Relaxed structures: Fm-3m LiI(110) on I-42d CdGeAs2(101)

3 cells of LiI(110) on 2 of CdGeAs2(101), with [001] along [010]; the film is strained by +0.6% and −0.2% in the plane and +0.0% along its normal. The learned potential PET-MAD placed the film on the substrate, for up to three pairs of terminations. DFT then relaxed up to 6 Å on each side of the interface, with the rest of the substrate held and the rest of the film rigid, and the same atoms of each slab alone.

The interface (40 As, 20 Cd, 20 Ge, 27 I and 27 Li atoms), relaxed in r2SCAN+rVV10:
134
Lattice="5.96 0 0 0 12.7451 0 0 0 60.48" pbc="T T F"
As 0.977 7.256 7.623
Cd 2.906 5.736 8.103
Cd 2.511 8.999 8.894
As 1.268 11.304 9.149
As 4.722 4.447 9.308
Ge 0.043 6.516 9.744
As 1.612 2.264 10.114
Ge 2.651 0.144 10.301
As 4.61 8.47 10.417
Ge 5.907 10.433 11.031
Ge 3.029 4.044 11.069
As 1.523 5.924 11.617
As 4.539 12.382 11.645
Cd 0.113 1.718 12.29
Cd 2.962 7.969 12.41
As 1.303 9.923 13.023
As 4.316 3.532 13.062
Cd 0 5.48 13.697
Cd 2.98 11.852 13.697
As 1.49 1.129 14.507
As 4.47 7.501 14.507
Ge 2.98 2.99 15.014
Ge 0 9.363 15.014
As 1.661 4.932 15.673
As 4.641 11.304 15.673
Ge 0 0.501 16.331
Ge 2.98 6.873 16.331
As 4.47 2.362 16.839
As 1.49 8.735 16.839
Cd 0 4.384 17.648
Cd 2.98 10.756 17.648
As 4.299 6.325 18.307
As 1.319 12.698 18.307
Cd 2.98 1.894 18.965
Cd 0 8.267 18.965
As 1.49 3.916 19.775
As 4.47 10.288 19.775
Ge 2.98 5.777 20.282
Ge 0 12.15 20.282
As 4.641 1.346 20.941
As 1.661 7.719 20.941
Ge 0 3.288 21.599
Ge 2.98 9.66 21.599
As 4.47 5.149 22.107
As 1.49 11.522 22.107
Cd 2.98 0.798 22.916
Cd 0 7.171 22.916
As 1.319 2.74 23.575
As 4.299 9.112 23.575
Cd 2.98 4.681 24.233
Cd 0 11.054 24.233
As 4.47 0.33 25.043
As 1.49 6.703 25.043
Ge 0 2.192 25.551
Ge 2.98 8.564 25.551
As 4.641 4.133 26.209
As 1.661 10.506 26.209
Ge 0 6.075 26.867
Ge 2.98 12.448 26.867
As 1.49 1.564 27.375
As 4.47 7.937 27.375
Cd 2.98 3.585 28.185
Cd 0 9.958 28.185
As 1.333 5.554 28.812
As 4.269 11.871 28.872
Cd 5.949 1.057 29.457
Cd 3.094 7.37 29.599
As 4.525 3.107 30.244
As 1.564 9.451 30.28
Ge 0.028 5.014 30.777
Ge 2.949 11.388 30.884
As 1.608 0.582 31.465
Ge 5.664 8.923 31.643
As 4.59 6.806 31.767
Ge 2.976 2.547 32.046
As 1.758 4.641 32.47
As 4.272 10.534 32.781
Cd 5.656 0.023 33.187
Cd 0.026 3.35 33.787
As 3.962 1.887 34.157
I 0.901 8.056 35.709
I 0.912 12.329 35.98
Li 3.914 8.088 36.148
Li 3.747 12.633 36.067
Li 3.802 3.554 36.291
I 1.001 3.81 36.506
Li 0.889 10.051 37.767
Li 0.915 6.255 37.91
I 3.88 10.211 37.984
I 3.921 5.983 38.073
Li 0.904 1.589 38.252
I 3.916 1.625 38.3
I 0.921 8.072 40.183
Li 3.9 8.054 40.224
Li 3.905 3.817 40.326
I 0.923 12.237 40.252
Li 3.902 12.246 40.315
I 0.927 3.791 40.381
Li 0.924 1.663 42.367
I 3.904 1.663 42.367
Li 0.924 5.912 42.367
I 3.904 5.912 42.367
Li 0.924 10.16 42.367
I 3.904 10.16 42.367
I 0.924 3.788 44.478
Li 3.904 3.788 44.478
I 0.924 8.036 44.478
Li 3.904 8.036 44.478
I 0.924 12.284 44.478
Li 3.904 12.284 44.478
Li 0.924 1.663 46.59
I 3.904 1.663 46.59
Li 0.924 5.912 46.59
I 3.904 5.912 46.59
Li 0.924 10.16 46.59
I 3.904 10.16 46.59
Li 3.902 3.793 48.578
Li 3.902 8.041 48.578
Li 3.902 12.29 48.578
I 0.925 3.786 48.671
I 0.925 8.035 48.671
I 0.925 12.283 48.671
I 3.905 1.667 50.72
I 3.905 5.915 50.72
I 3.905 10.164 50.72
Li 0.925 1.671 51.013
Li 0.925 5.919 51.013
Li 0.925 10.167 51.013
Li 3.903 3.791 52.484
Li 3.903 8.039 52.484
Li 3.903 12.288 52.484
I 0.921 3.792 52.924
I 0.921 8.04 52.924
I 0.921 12.289 52.924

The strained slab of Fm-3m LiI(110) alone (27 I and 27 Li atoms), relaxed in r2SCAN+rVV10:
54
Lattice="5.96 0 0 0 12.7451 0 0 0 30.24" pbc="T T F"
I 0.924 3.786 6.676
I 0.924 8.034 6.676
I 0.924 12.283 6.676
Li 3.902 3.788 7.113
Li 3.902 8.036 7.113
Li 3.902 12.284 7.113
Li 0.923 1.663 8.596
Li 0.923 5.911 8.596
Li 0.923 10.16 8.596
I 3.904 1.664 8.883
I 3.904 5.912 8.883
I 3.904 10.16 8.883
I 0.922 3.786 10.923
I 0.922 8.035 10.923
I 0.922 12.283 10.923
Li 3.902 3.79 11.009
Li 3.902 8.038 11.009
Li 3.902 12.287 11.009
Li 0.924 1.663 13.007
I 3.904 1.663 13.007
Li 0.924 5.911 13.007
I 3.904 5.911 13.007
Li 0.924 10.159 13.007
I 3.904 10.159 13.007
I 0.924 3.787 15.118
Li 3.904 3.787 15.118
I 0.924 8.035 15.118
Li 3.904 8.035 15.118
I 0.924 12.283 15.118
Li 3.904 12.283 15.118
Li 0.924 1.663 17.23
I 3.904 1.663 17.23
Li 0.924 5.911 17.23
I 3.904 5.911 17.23
Li 0.924 10.159 17.23
I 3.904 10.159 17.23
Li 3.902 3.792 19.218
Li 3.902 8.04 19.218
Li 3.902 12.289 19.218
I 0.925 3.785 19.311
I 0.925 8.034 19.311
I 0.925 12.282 19.311
I 3.905 1.666 21.36
I 3.905 5.915 21.36
I 3.905 10.163 21.36
Li 0.925 1.67 21.653
Li 0.925 5.918 21.653
Li 0.925 10.166 21.653
Li 3.903 3.79 23.124
Li 3.903 8.039 23.124
Li 3.903 12.287 23.124
I 0.921 3.791 23.564
I 0.921 8.039 23.564
I 0.921 12.288 23.564
